Relaxed structures: amorphous SiO2/HfO2 with an oxide layer of 75% Gd and 25% Al

Each slab has the added oxide between SiO2 below and HfO2 above. Learned potentials melted, quenched and relaxed it. DFT then relaxed only its middle, for up to 12 steps.

A slab (Al2Gd6Hf24O108Si24), relaxed in r2SCAN:
164
Lattice="10.5 0 0 0 10.5 0 0 0 29" pbc="T T F"
O 1.267 0.123 5.281
O 0.49 7.967 5.385
O 6.557 0.323 5.475
O 2.345 2.781 5.453
O 9.202 10.196 5.522
O 3.813 0.568 5.593
O 9.549 5.747 5.774
Si 2.338 1.19 5.91
O 1.743 5.409 5.938
O 5.148 8.707 5.882
Si 0.176 9.542 5.853
O 7.135 4.186 6.099
Si 5.132 10.328 6.138
O 4.388 4.452 6.166
Si 0.481 6.482 6.171
O 7.004 6.656 6.194
Si 2.765 4.144 6.308
Si 7.849 10.387 6.406
Si 8.097 5.47 6.474
Si 6.256 7.944 6.813
Si 5.749 4.013 6.989
O 7.51 8.94 7.077
O 1.971 1.234 7.494
O 5.652 2.505 7.543
O 0.181 9.492 7.467
O 7.8 0.941 7.668
O 0.517 6.892 7.745
O 5.297 0.058 7.764
O 2.685 3.723 7.878
O 8.501 5.274 8.05
O 5.387 7.601 8.144
Si 6.307 1.23 8.315
O 5.978 4.854 8.38
Si 0.326 8.301 8.535
Si 2.272 2.344 8.623
Si 7.279 5.407 9.181
O 1.734 8.373 9.412
O 3.355 1.636 9.618
O 0.977 2.654 9.553
Si 5.752 7.936 9.659
O 9.681 8.097 9.651
O 7 6.889 9.813
O 6.356 1.603 9.859
O 4.272 8.081 10.217
O 6.449 9.291 10.251
O 7.391 4.597 10.581
Si 2.763 8.405 10.662
Si 3.162 1.006 11.117
Si 0.637 2.524 11.146
O 2.732 9.947 11.207
Si 9.71 7.861 11.272
Si 6.083 1.6 11.438
O 9.975 1.515 11.489
O 5.129 5.801 11.531
O 9.396 6.299 11.698
Si 7.061 9.441 11.737
O 4.607 1.102 11.819
O 0.475 4.031 11.792
Si 6.359 4.758 11.848
O 8.607 8.968 11.786
O 2.063 1.962 11.853
O 2.793 7.215 11.859
O 0.511 8.378 12.02
O 7.146 0.548 12.089
O 6.259 3.07 12.109
Si 10.019 5.098 12.647
Si 3.901 6.15 12.603
O 3.286 4.718 12.866
O 6.317 8.684 12.925
Gd 9.729 0.284 13.27
O 6.739 5.139 13.342
O 9.089 4.139 13.535
O 0.601 5.779 13.67
Gd 1.635 7.773 13.838
Gd 1.831 3.843 14.112
O 3.973 6.943 14.079
Hf 7.242 3.35 14.193
O 1.183 9.841 14.17
O 0.639 1.948 14.34
O 8.368 1.695 14.525
Al 7.043 8.761 14.504
O 5.45 2.644 14.733
O 8.754 9.121 14.662
Al 1.629 0.696 15.087
O 3.258 1.202 15.334
O 7.096 7.265 15.496
O 5.949 9.657 15.582
Si 4.327 2.321 15.816
Gd 9.705 2.559 16.041
O 7.606 4.014 16.028
O 3.439 3.7 16.095
O 0.788 4.132 16.143
Gd 5.101 7.098 16.131
O 0.987 7.472 16.161
Gd 9.12 7.744 16.326
O 0.658 0.651 16.586
O 5.181 1.74 17.168
Hf 6.221 10.343 17.35
Hf 1.977 4.057 17.652
O 3.2 5.93 17.667
O 8.039 9.433 17.671
O 8.651 5.813 17.786
O 8.159 2.344 17.901
Hf 7.251 4.339 17.905
O 5.835 5.875 17.915
Hf 1.668 7.368 17.942
O 5.073 8.732 17.856
O 2.843 2.202 18.033
O 2.362 9.323 18.154
Hf 1.466 0.763 18.342
O 0.404 2.69 18.447
O 0.855 5.58 18.663
O 10.33 7.938 18.656
O 5.601 3.762 19.149
O 5.335 0.344 19.245
Hf 4.427 2.152 19.235
Hf 4.397 5.578 19.316
O 10.384 0.316 19.427
Hf 3.954 9.33 19.416
Hf 8.971 9.334 19.421
Hf 9.259 2.148 19.474
Hf 9.569 6.001 19.471
O 3.125 4.074 19.745
O 8.521 4.14 19.802
O 3.319 7.411 19.82
O 7.998 0.548 19.931
O 2.916 0.56 19.919
O 8.224 7.51 19.952
O 1.19 2.275 21.476
O 6.436 2.281 21.481
O 1.182 5.779 21.48
O 6.434 5.775 21.466
O 1.183 9.27 21.482
O 6.437 9.271 21.475
O 3.714 2.273 21.675
O 8.963 2.278 21.669
O 3.708 5.775 21.668
O 8.961 5.778 21.679
O 3.711 9.273 21.669
O 8.962 9.279 21.682
Hf 2.599 0.524 21.961
Hf 7.85 0.528 21.965
Hf 2.598 4.024 21.959
Hf 7.847 4.028 21.96
Hf 2.593 7.525 21.963
Hf 7.849 7.527 21.96
Hf 5.183 2.275 23.064
Hf 10.434 2.277 23.058
Hf 5.184 5.774 23.051
Hf 10.432 5.776 23.067
Hf 5.183 9.272 23.057
Hf 10.434 9.276 23.069
O 1.227 0.526 23.431
O 6.476 0.524 23.433
O 1.227 4.028 23.431
O 6.477 4.031 23.432
O 1.226 7.527 23.441
O 6.475 7.521 23.427
O 4.036 0.523 23.488
O 9.287 0.533 23.493
O 4.036 4.026 23.485
O 9.285 4.025 23.488
O 4.035 7.524 23.484
O 9.284 7.527 23.494

A slab (Al2Gd6Hf24O108Si24), relaxed in r2SCAN:
164
Lattice="10.5 0 0 0 10.5 0 0 0 29" pbc="T T F"
O 7.506 3.908 5.075
O 5.923 6.235 5.265
O 10.264 2.8 5.352
Si 6.281 4.722 5.836
Si 8.931 3.667 5.861
O 4.933 3.802 5.908
O 3.517 6.931 5.894
O 5.306 8.948 5.907
O 1.143 0.468 5.983
O 2.437 2.69 5.989
Si 5.055 7.336 6.13
O 4.754 1.205 6.2
O 9.44 5.187 6.171
Si 0.943 2.064 6.268
O 1.452 8.335 6.389
Si 3.985 2.627 6.537
O 1.377 5.684 6.714
Si 2.263 7.018 6.897
Si 4.836 10.209 6.865
Si 1.723 9.815 6.967
O 8.547 2.899 7.244
O 6.855 5.044 7.325
O 3.308 9.922 7.293
Si 10.419 5.594 7.392
O 5.298 7.05 7.718
O 0.447 2.175 7.837
O 3.798 2.827 8.142
O 10.167 6.987 8.169
O 5.816 10.239 8.171
Si 6.586 6.3 8.31
Si 9.658 3 8.422
O 7.691 7.498 8.375
O 1.031 9.946 8.389
O 2.628 7.058 8.477
O 10.247 4.505 8.575
Si 9.073 7.557 9.29
Si 4.131 2.408 9.652
O 6.222 5.657 9.737
O 9.577 9.069 9.687
Si 5.141 10.061 9.66
O 4.123 0.801 9.849
O 9.175 2.544 9.902
O 5.673 2.974 9.875
Si 3.02 7.663 9.901
O 4.29 8.678 9.875
Si 0.58 9.634 9.875
O 1.659 8.473 10.446
O 3.092 3.105 10.622
Si 6.135 4.321 10.623
O 6.373 10.168 10.703
O 8.861 6.93 10.751
O 0.604 0.364 10.908
O 3.024 6.521 11.051
O 7.59 4.111 11.341
Si 8.674 2.887 11.408
O 5.223 4.589 11.911
O 7.793 1.652 12.001
Si 6.663 0.446 12.108
Gd 3.042 4.43 12.198
Si 0.986 0.277 12.523
O 9.773 3.495 12.452
O 2.534 0.759 12.636
O 5.234 1.047 12.594
O 0.931 5.588 12.58
Hf 1.904 7.505 12.612
Gd 8.351 7.828 12.733
O 0.948 9.155 12.777
O 7.417 9.865 13.042
O 3.703 8.086 13.071
Si 10.155 4.848 13.332
O 6.304 7.072 13.335
O 10.422 0.971 13.471
Si 3.852 1.217 13.467
O 8.786 5.717 13.506
Gd 6.589 4.867 13.657
O 3.608 2.823 13.761
Si 4.787 7.265 13.947
O 4.247 5.714 14.136
O 9.613 8.798 14.453
O 1.326 7.236 14.621
Gd 8.696 0.349 14.733
O 3.96 0.292 14.805
O 0.192 4.557 14.868
O 6.563 0.969 15.098
Si 0.457 8.488 15.303
O 5.962 3.878 15.446
O 4.916 8.057 15.356
Gd 3.654 3.917 15.75
O 1.399 9.688 15.821
O 8.701 2.276 16.004
Al 0.718 5.91 16.02
Hf 5.675 9.918 15.993
O 7.504 8.981 16.111
O 1.666 2.401 16.159
O 2.376 5.631 16.53
O 10.355 7.489 16.518
Hf 2.739 0.71 16.565
Hf 6.506 2.373 16.646
O 4.399 2.089 16.745
Hf 10.363 3.022 16.715
Gd 3.508 7.479 17.087
O 4.07 9.748 17.305
O 10.359 4.93 17.366
O 6.543 0.432 17.588
Hf 8.587 8.358 17.637
O 9.631 10.031 17.899
O 5.193 6.671 18.005
O 7.16 3.584 18.108
O 8.087 6.413 18.126
O 2.02 0.618 18.395
O 10.18 2.373 18.568
O 2.597 8.153 19.044
Hf 9.691 5.541 19.135
O 7.053 8.553 19.079
O 10.108 7.522 19.207
Hf 10.17 0.602 19.408
Hf 6.486 6.595 19.364
Al 2.897 9.936 19.372
Hf 6.334 0.065 19.503
O 5.52 1.879 19.475
Hf 6.417 3.48 19.897
O 5.199 4.997 20.114
O 1.016 5.569 20.113
O 8.276 0.27 20.18
O 8.062 4.981 20.229
O 4.501 10.003 20.174
Hf 1.235 7.569 20.285
O 1.168 9.842 20.289
O 2.947 6.504 21.838
O 6.444 6.508 21.837
O 9.951 6.505 21.841
O 2.948 1.257 21.854
O 6.449 1.261 21.854
O 9.949 1.256 21.855
O 2.948 3.975 22.038
O 6.45 3.979 22.041
O 9.952 3.975 22.037
O 2.947 9.23 22.045
O 6.449 9.233 22.049
O 9.947 9.229 22.045
Hf 1.2 5.091 22.32
Hf 4.698 5.091 22.319
Hf 8.201 5.091 22.317
Hf 1.198 10.344 22.337
Hf 4.698 10.343 22.336
Hf 8.199 10.345 22.338
Hf 2.949 2.507 23.436
Hf 6.45 2.509 23.436
Hf 9.951 2.509 23.435
Hf 2.947 7.75 23.427
Hf 6.447 7.751 23.427
Hf 9.948 7.753 23.428
O 1.202 1.21 23.813
O 4.699 1.209 23.811
O 8.199 1.212 23.813
O 1.201 6.455 23.797
O 4.697 6.454 23.795
O 8.196 6.456 23.791
O 1.198 3.654 23.854
O 4.697 3.652 23.852
O 8.202 3.654 23.851
O 1.196 8.897 23.858
O 4.696 8.895 23.856
O 8.199 8.897 23.86

A slab (Al2Gd6Hf24O108Si24), relaxed in r2SCAN:
164
Lattice="10.5 0 0 0 10.5 0 0 0 29" pbc="T T F"
O 0.204 5.249 5.18
O 2.096 7.242 5.313
O 9.776 2.42 5.434
O 10 7.893 5.535
O 7.37 8.236 5.518
O 7.091 1.838 5.58
O 4.869 7.239 5.649
O 8.949 10.359 5.644
Si 0.604 6.722 5.8
Si 10.411 3.842 6.016
Si 8.625 1.405 6.066
Si 8.78 8.806 6.117
O 4.255 3.054 6.185
Si 3.409 7.758 6.158
O 3.461 9.398 6.182
Si 6.324 7.329 6.37
Si 5.748 2.313 6.467
O 1.421 3.504 6.599
O 7.015 5.874 6.56
O 9.135 4.276 6.929
O 5.224 0.851 6.989
Si 2.862 2.906 7.106
Si 3.783 0.12 7.213
O 2.651 1.291 7.176
O 6.499 3.457 7.339
Si 7.624 4.631 7.384
O 0.657 6.54 7.418
O 3.221 7.095 7.636
O 8.755 1.414 7.709
O 6.136 8.044 7.834
O 8.639 8.682 7.765
Si 1.826 6.92 8.459
O 3.176 3.6 8.565
Si 7.291 8.768 8.724
O 3.758 9.966 8.674
O 7.843 4.937 8.947
O 7.026 10.352 8.972
Si 7.919 1.23 9.134
O 1.661 8.335 9.26
O 2.405 5.824 9.54
O 6.948 2.48 9.575
Si 3.52 4.627 9.73
O 5.175 4.72 9.69
Si 2.753 9.429 9.807
Si 6.716 4.094 9.903
O 7.565 7.937 10.065
O 8.999 1.073 10.327
O 1.87 0.142 10.444
O 3.744 8.933 10.992
O 3.09 4.002 11.151
O 6.978 4.232 11.495
Si 8.061 8.054 11.595
Si 9.036 0.587 11.887
O 9.376 7.136 11.901
O 8.568 9.538 11.892
Si 1.648 0.474 12.003
O 0.119 0.721 12.354
O 2.63 1.713 12.47
Si 3.309 3.247 12.533
O 6.765 7.682 12.511
Si 3.774 9.111 12.609
O 4.913 3.012 12.803
O 8.158 1.35 12.941
Si 6.19 4.079 12.917
O 2.218 9.719 12.949
O 5.469 5.492 13.233
O 4.015 7.59 13.159
Si 9.93 6.728 13.384
Si 5.562 7.073 13.446
O 4.741 10.06 13.42
O 0.939 6.163 13.562
O 2.607 3.876 13.805
O 8.748 5.824 13.997
O 7.145 3.635 14.123
O 10.006 8.043 14.417
Al 1.439 4.837 14.666
Gd 3.329 1.033 14.791
Gd 7.23 1.293 14.892
O 5.92 7.54 14.941
O 10.39 4.056 15.088
Al 8.51 4.357 15.119
Gd 1.56 7.89 15.384
O 5.239 0.948 15.577
Gd 8.1 7.59 15.559
O 2.878 9.583 15.947
O 2.136 5.86 15.985
O 7.569 9.73 16.046
O 8.348 2.707 16.146
O 2.263 2.302 16.179
Gd 5.219 9.274 16.17
O 7.942 5.565 16.325
Gd 0.095 2.525 16.623
O 1.163 7.978 17.67
O 3.752 7.73 17.793
O 8.923 7.679 17.817
O 6.388 8.109 17.793
O 9.2 0.812 17.877
O 1.319 4.014 17.945
O 3.854 4.184 17.907
O 3.89 0.637 17.96
O 1.323 0.739 18.014
O 6.642 0.771 18.038
Hf 2.726 5.85 18.047
O 6.68 4.127 18.136
O 9.242 4.098 18.055
Hf 2.785 2.416 18.213
Hf 2.636 9.51 18.233
Hf 7.91 9.584 18.198
Hf 7.91 2.453 18.349
Hf 8.023 5.751 18.299
Hf 0.011 7.735 19.368
Hf 5.253 7.725 19.44
Hf 0.025 0.691 19.533
Hf 5.287 0.695 19.523
Hf 0.116 4.193 19.547
Hf 5.25 4.219 19.491
O 4.183 5.984 19.57
O 9.421 9.446 19.608
O 4.223 2.451 19.697
O 1.501 6.007 19.718
O 9.503 5.977 19.695
O 4.142 9.416 19.687
O 9.447 2.425 19.782
O 1.511 2.455 19.942
O 6.702 6.073 19.867
O 1.437 9.405 19.904
O 6.719 9.485 19.927
O 6.708 2.416 20.002
O 0.327 0.716 21.583
O 5.576 0.715 21.584
O 0.327 4.214 21.581
O 5.576 4.215 21.586
O 0.326 7.72 21.582
O 5.576 7.714 21.582
O 2.855 0.719 21.778
O 8.105 0.712 21.783
O 2.855 4.218 21.78
O 8.103 4.211 21.78
O 2.854 7.72 21.775
O 8.104 7.716 21.781
Hf 1.741 2.468 22.066
Hf 6.989 2.462 22.069
Hf 1.74 5.969 22.063
Hf 6.99 5.963 22.068
Hf 1.738 9.469 22.064
Hf 6.99 9.464 22.069
Hf 4.324 0.716 23.169
Hf 9.578 0.713 23.171
Hf 4.326 4.216 23.171
Hf 9.577 4.213 23.167
Hf 4.324 7.717 23.166
Hf 9.577 7.716 23.169
O 0.372 2.467 23.539
O 5.621 2.464 23.543
O 0.373 5.968 23.536
O 5.623 5.968 23.542
O 0.368 9.469 23.539
O 5.615 9.464 23.537
O 3.179 2.468 23.595
O 8.43 2.465 23.596
O 3.18 5.969 23.59
O 8.432 5.963 23.591
O 3.174 9.468 23.594
O 8.425 9.465 23.602

A slab (Al2Gd6Hf24O108Si24), relaxed in r2SCAN:
164
Lattice="10.5 0 0 0 10.5 0 0 0 29" pbc="T T F"
O 7.592 0.254 5.262
O 5.003 0.852 5.252
O 8.409 8.034 5.267
O 2.281 0.068 5.538
O 10.147 10.115 5.488
O 7.334 5.437 5.639
O 4.732 4.597 5.702
O 6.743 2.852 5.807
Si 8.635 9.6 5.789
Si 6.46 1.243 5.922
O 3.147 2.494 6.005
O 2.041 4.934 5.975
Si 3.574 0.929 6.05
O 9.927 5.965 6.072
Si 8.407 6.592 6.098
Si 6.264 4.363 6.257
Si 3.355 4.049 6.39
Si 0.918 10.482 6.436
Si 0.693 5.272 6.843
O 0.814 1.424 7.159
O 8.428 9.501 7.399
O 3.861 0.274 7.526
O 6.341 0.931 7.515
O 0.218 3.897 7.508
O 7.872 6.981 7.59
O 0.94 9.397 7.64
O 5.873 8.886 7.705
O 6.105 4.55 7.889
O 3.555 4.084 8.016
O 1.153 6.205 8.071
Si 7.405 8.448 8.094
Si 0.314 2.493 8.249
Si 5.293 10.36 8.167
O 9.287 2.164 8.642
Si 4.897 4.13 8.929
Si 0.452 9.418 9.239
O 1.149 2.729 9.633
Si 0.951 6.387 9.646
O 0.074 7.829 9.724
O 7.645 8.472 9.656
O 5.277 0.177 9.752
O 5.251 2.782 9.762
O 9.819 10.492 9.853
Si 8.971 1.397 10.022
O 4.821 5.351 9.97
O 1.792 9.847 9.987
O 0.054 5.11 10.234
O 7.444 1.407 10.468
Si 5.786 1.474 10.595
O 2.204 6.408 10.64
Si 0.48 3.602 10.85
O 7.381 4.911 10.795
O 3.947 8.65 10.851
Gd 8.509 7.008 10.978
O 9.536 2.719 11.076
Si 5.86 5.439 11.207
Si 2.599 9.476 11.327
O 6.096 7.055 11.483
Al 8.288 3.866 11.933
Si 4.911 8.058 12.043
O 2.941 0.231 12.21
O 5.335 1.489 12.154
O 1.366 3.549 12.167
Si 2.363 6.898 12.226
O 1.708 8.382 12.197
O 5.435 4.586 12.433
O 9.285 5.036 12.681
O 3.896 6.961 12.725
O 8.443 7.913 12.77
O 5.302 9.263 13.008
O 7.653 2.76 13.078
Al 4.401 0.288 13.159
O 1.637 5.865 13.202
O 8.38 0.206 13.486
Si 1.818 4.291 13.586
Gd 5.516 3.304 14.05
O 3.272 3.775 14.074
Si 8.089 1.617 14.171
Hf 8.501 8.93 14.37
O 3.88 0.719 14.793
Gd 9.33 5.174 14.796
O 0.884 4.05 14.892
O 6.689 1.535 15.048
O 7.064 4.733 15.033
O 9.921 7.346 14.957
O 9.31 2.106 15.11
O 6.993 8.635 15.556
O 1.83 8.686 15.656
O 9.957 9.725 15.665
Si 0.283 8.304 15.997
Gd 2.681 2.927 16.154
Hf 3.031 10.105 16.327
O 1.554 1.088 16.461
Hf 10.017 1.096 16.733
O 5.023 3.295 16.832
Hf 6.512 4.78 16.939
Hf 6.414 1.383 17.082
O 5.021 6.181 17.142
O 7.7 3.107 17.219
Hf 6.16 7.965 17.192
O 4.334 8.772 17.233
O 8.188 0.463 17.343
O 4.484 0.842 17.428
O 7.716 6.431 17.377
O 0.027 7.773 17.462
O 10.156 2.506 18.167
O 2.699 2.958 18.301
O 2.308 6.622 18.371
O 6.439 9.716 18.438
O 2.46 10.057 18.409
O 10.36 10.303 18.561
O 6.341 1.954 19.047
O 6.594 4.573 19.036
Hf 4.07 6.474 18.988
Hf 4.548 2.98 19.078
Hf 4.425 9.98 19.077
Hf 8.204 3.046 19.193
O 6.053 7.334 19.221
Gd 1.191 8.248 19.18
Hf 8.448 10.031 19.184
Gd 1.393 1.499 19.31
Hf 7.758 6.36 19.448
O 8.894 8.128 19.84
O 4.007 4.703 19.904
O 8.986 4.767 19.91
O 3.69 8.284 19.933
O 3.821 1.25 19.951
O 8.806 1.273 20.016
O 2.34 2.966 21.541
O 2.337 6.471 21.545
O 2.335 9.962 21.541
O 7.588 2.97 21.552
O 7.584 6.472 21.558
O 7.583 9.965 21.554
O 4.869 2.966 21.742
O 10.116 2.968 21.746
O 4.867 6.466 21.739
O 10.113 6.467 21.746
O 4.864 9.963 21.747
O 10.112 9.963 21.75
Hf 3.755 1.214 22.024
Hf 9.003 1.215 22.036
Hf 3.753 4.715 22.024
Hf 9.001 4.716 22.039
Hf 3.75 8.214 22.027
Hf 8.997 8.216 22.04
Hf 1.093 2.964 23.129
Hf 6.338 2.964 23.136
Hf 1.088 6.464 23.132
Hf 6.333 6.465 23.139
Hf 1.092 9.962 23.131
Hf 6.337 9.963 23.139
O 2.386 1.212 23.495
O 7.633 1.217 23.507
O 2.386 4.711 23.498
O 7.633 4.712 23.513
O 2.386 8.217 23.505
O 7.633 8.22 23.519
O 5.191 1.216 23.558
O 10.446 1.216 23.558
O 5.19 4.718 23.555
O 10.445 4.718 23.56
O 5.19 8.212 23.558
O 10.444 8.212 23.563

A slab (Al2Gd6Hf24O108Si24), relaxed in r2SCAN:
164
Lattice="10.5 0 0 0 10.5 0 0 0 29" pbc="T T F"
O 1.678 7.81 5.241
O 2.26 10.498 5.474
O 1.025 2.388 5.683
O 1.518 5.007 5.739
O 9.948 6.637 5.706
O 4.038 8.484 5.893
O 7.526 5.428 6.012
Si 1.042 6.544 6.022
Si 2.509 8.99 5.999
Si 2.102 1.363 6.349
O 3.497 2.172 6.339
O 5.747 3.474 6.413
O 9.637 4.157 6.432
O 5.216 6.1 6.374
O 5.687 0.768 6.499
Si 0.705 3.779 6.458
Si 9.001 5.64 6.56
Si 6.244 4.941 6.859
Si 4.938 7.596 6.901
Si 4.978 2.168 6.953
O 6.199 8.6 7.174
O 1.365 6.654 7.621
O 2.074 9.091 7.552
Si 6.011 10.142 7.64
O 1.629 1.094 7.897
O 0.963 3.523 8.06
O 8.922 6.267 8.052
O 7.383 0.137 8.308
O 4.189 7.248 8.27
O 9.574 1.588 8.357
O 6.573 4.87 8.466
Si 1.471 7.997 8.547
O 4.911 2.234 8.596
Si 0.591 2.062 8.701
O 4.709 10.22 8.666
O 3.662 4.714 8.914
O 7.357 2.499 9.004
O 10.448 8.305 8.974
Si 8.236 1.189 9.176
Si 3.614 6.28 9.386
Si 9.661 6.846 9.358
Si 4.345 3.392 9.662
Si 7.081 3.904 9.674
O 2.322 7.256 9.781
O 0.005 5.608 10.055
O 0.321 2.706 10.22
Si 4.36 10.155 10.324
O 8.528 7.362 10.379
O 8.449 4.24 10.452
O 5.721 3.765 10.586
O 4.721 6.227 10.557
O 2.712 10.101 10.604
O 8.508 0.906 10.716
O 3.259 2.911 10.711
Si 10.091 4.127 10.702
O 4.991 8.759 10.912
O 4.952 0.712 11.4
O 0.149 9.992 11.351
Si 5.149 7.346 11.616
Si 9.221 0.022 11.84
Si 8.196 7.733 11.894
Si 1.697 10.089 11.915
O 8.032 9.366 12.055
O 6.699 7.15 12.151
O 10.371 4.095 12.285
Gd 3.663 2.111 12.602
O 1.789 1.011 12.735
O 4.403 6.834 12.933
O 9.338 7.381 12.958
O 1.941 8.939 12.987
O 9.178 0.73 13.284
O 7.912 4.91 13.319
Hf 9.728 5.474 13.641
Gd 5.916 5.141 13.652
Gd 6.798 0.1 13.758
O 5.589 2.021 13.91
O 1.378 5.889 13.891
Gd 0.32 2.091 14.236
O 2.296 3.356 14.374
Gd 3.18 7.89 14.387
O 5.16 9.256 14.571
Si 2.157 4.895 14.89
O 9.967 3.966 15.084
O 3.614 5.562 15.217
O 6.191 6.493 15.328
Gd 10.034 8.758 15.298
O 7.779 9.291 15.351
Si 5.808 2.289 15.533
O 9.529 6.575 15.543
O 5.662 3.9 15.623
O 7.265 1.504 15.815
O 0.356 0.644 15.894
O 1.536 8.026 15.937
Hf 6.123 8.342 16.02
O 4.744 1.481 16.411
O 1.376 5.193 16.406
Al 10.101 5.154 16.36
Hf 5.107 5.563 16.83
O 4.148 7.577 16.789
Hf 2.241 6.886 17.359
Hf 7.989 0.539 17.531
O 9.596 9.544 17.538
O 6.29 9.679 17.603
O 2.714 0.061 17.754
Hf 0.844 0.607 17.896
O 9.353 4.877 17.893
O 3.394 5.185 17.931
O 6.413 6.982 17.909
O 6.499 4.53 17.954
Hf 4.548 0.519 18.177
O 9.385 1.762 18.321
O 6.64 1.531 18.593
O 1.307 2.498 18.559
Al 7.803 5.68 18.566
O 0.865 7.351 18.641
O 4.232 2.254 19.107
Hf 9.986 3.468 19.281
Hf 2.849 3.754 19.307
Hf 9.924 8.515 19.32
Hf 6.117 3.253 19.431
O 8.319 7.177 19.412
Hf 6.537 8.537 19.364
O 4.894 9.731 19.748
O 8.057 9.791 19.681
O 0.689 10.064 19.675
O 1.069 4.608 19.848
O 8.049 4.323 19.863
O 4.653 4.561 19.944
O 2.851 8.599 21.443
O 6.348 8.601 21.443
O 9.851 8.604 21.441
O 2.849 3.349 21.454
O 6.351 3.349 21.455
O 9.852 3.35 21.457
O 2.85 0.625 21.637
O 6.35 0.626 21.641
O 9.85 0.63 21.639
O 2.851 5.873 21.648
O 6.352 5.873 21.647
O 9.851 5.876 21.637
Hf 1.1 4.758 21.938
Hf 4.601 4.759 21.939
Hf 8.101 4.758 21.939
Hf 1.1 10.011 21.925
Hf 4.599 10.009 21.923
Hf 8.1 10.012 21.924
Hf 2.85 2.091 23.033
Hf 6.35 2.091 23.035
Hf 9.851 2.092 23.037
Hf 2.851 7.347 23.03
Hf 6.352 7.348 23.029
Hf 9.851 7.346 23.024
O 1.102 3.385 23.41
O 4.599 3.384 23.408
O 8.099 3.384 23.411
O 1.099 8.637 23.396
O 4.598 8.638 23.397
O 8.097 8.637 23.393
O 1.1 0.942 23.456
O 4.599 0.942 23.454
O 8.1 0.942 23.457
O 1.096 6.197 23.459
O 4.601 6.198 23.462
O 8.104 6.198 23.459

A slab (Al2Gd6Hf24O108Si24), relaxed in r2SCAN:
164
Lattice="10.5 0 0 0 10.5 0 0 0 29" pbc="T T F"
O 5.72 2.302 5.242
O 0.426 2.668 5.177
O 3.056 2.138 5.299
O 8.345 2.953 5.329
O 6.562 4.777 5.807
Si 6.883 3.196 5.937
Si 9.728 3.36 6.037
Si 4.426 1.811 6.09
Si 1.737 2.535 6.133
O 4.343 6.039 6.132
O 10.031 4.957 6.162
O 3.531 8.483 6.21
O 1.696 6.511 6.311
O 4.562 0.267 6.466
Si 3.181 6.99 6.712
O 1.871 3.975 6.901
Si 5.746 5.693 6.856
Si 0.891 5.282 7.002
O 1.403 1.349 7.209
O 6.633 6.939 7.344
Si 4.098 9.515 7.333
O 4.299 2.592 7.513
O 6.863 2.815 7.532
O 9.836 2.84 7.592
O 9.449 0.381 8.066
Si 0.095 1.511 8.164
O 5.412 4.876 8.218
O 5.341 8.984 8.222
Si 5.512 3.273 8.332
O 3.284 7.019 8.346
O 7.892 8.933 8.394
O 0.522 5.616 8.541
Si 6.588 8.017 8.548
O 2.936 9.624 8.484
Si 8.605 10.088 9.202
Si 2.848 8.194 9.411
O 0.508 2.014 9.682
O 5.516 2.705 9.829
Si 1.371 5.731 9.936
O 6.446 7.378 9.979
O 7.431 0.327 10.102
O 1.548 7.387 10.104
O 2.891 5.139 10.295
O 9.682 9.586 10.296
O 3.811 8.498 10.662
O 0.467 4.657 10.821
Si 0.655 2.989 11.003
O 7.287 4.201 11.215
Si 6.114 3.159 11.264
O 2.249 2.923 11.503
Si 3.201 4.234 11.635
Gd 7.253 6.34 11.608
Si 6.968 0.283 11.66
Si 9.473 9.19 11.85
O 4.791 3.894 11.974
O 5.726 9.778 11.999
O 6.52 1.789 12.114
O 8.789 7.789 12.051
Si 4.544 8.631 12.078
O 10.169 2.514 12.165
O 0.468 9.366 12.464
O 8.393 10.393 12.5
O 5.19 7.266 12.666
O 2.9 5.097 12.98
O 3.269 9.031 13.129
Si 1.738 9.611 13.414
O 1.833 0.724 13.555
O 10.043 6.002 13.802
O 7.259 5.789 13.861
Gd 9.421 1.735 14.006
Gd 4.866 5.692 14.244
Gd 1.305 5.024 14.451
Si 8.656 6.335 14.504
Si 2.185 1.74 14.806
O 3.66 2.379 14.786
O 0.948 2.808 14.78
O 1.355 8.941 14.85
O 8.46 7.856 15.027
O 7.708 2.843 15.111
O 6.07 10.333 15.209
O 2.9 6.165 15.451
O 9.667 0.422 15.82
Gd 5.559 1.84 15.765
O 5.467 7.392 15.765
O 8.762 5.306 15.883
Hf 6.912 8.714 15.863
Gd 3.337 8.271 15.965
O 2.054 0.691 16.076
Si 7.599 4.143 16.067
O 6.014 4.567 16.109
Al 0.558 9.804 16.23
O 1.827 9.086 17.432
O 9.957 9.088 17.459
O 7.961 3.854 17.635
O 4.304 1.661 17.745
O 0.493 6.666 17.685
O 7.355 9.284 17.698
O 7.047 1.303 17.806
O 3.876 4.463 17.828
O 3.814 6.975 17.798
O 0.547 4.167 17.869
O 7.449 6.525 17.887
O 4.31 9.726 17.857
Hf 9.002 0.32 17.963
Hf 5.514 5.797 17.972
Hf 2.513 0.489 18.095
Hf 9.322 5.573 18.145
O 0.487 1.029 18.163
Hf 2.177 5.646 18.24
Al 5.593 0.493 18.605
Hf 0.458 8.326 19.096
Hf 0.436 2.808 19.334
Hf 4.033 3.114 19.328
O 9.09 1.852 19.411
Hf 7.402 2.889 19.373
Hf 7.498 8.124 19.359
Hf 3.918 8.346 19.364
O 2.355 1.996 19.452
O 5.83 4.462 19.546
O 9.3 7.113 19.5
O 5.635 7.187 19.484
O 2.151 7.176 19.58
O 9.136 9.669 19.722
O 5.664 1.9 19.804
O 9.213 4.382 19.786
O 2.272 4.454 19.834
O 5.806 9.7 19.828
O 2.302 9.759 19.777
O 0.484 3.289 21.426
O 3.987 3.289 21.423
O 7.494 3.287 21.426
O 0.484 8.54 21.415
O 3.986 8.541 21.416
O 7.489 8.536 21.418
O 0.484 0.567 21.61
O 3.988 0.567 21.612
O 7.487 0.564 21.607
O 0.482 5.814 21.618
O 3.984 5.813 21.619
O 7.487 5.813 21.618
Hf 2.232 4.7 21.909
Hf 5.735 4.702 21.91
Hf 9.234 4.696 21.913
Hf 9.235 9.947 21.896
Hf 2.234 9.953 21.896
Hf 5.736 9.95 21.899
Hf 0.484 2.032 23.005
Hf 3.987 2.036 23.005
Hf 7.488 2.029 23.005
Hf 0.483 7.288 23.002
Hf 3.982 7.289 23.002
Hf 7.485 7.286 23.004
O 2.235 0.886 23.424
O 5.739 0.885 23.428
O 9.233 0.88 23.426
O 2.237 3.327 23.38
O 5.734 3.328 23.379
O 9.236 3.324 23.388
O 2.232 6.139 23.432
O 5.734 6.141 23.432
O 9.232 6.137 23.435
O 2.231 8.58 23.368
O 5.731 8.582 23.374
O 9.235 8.579 23.374
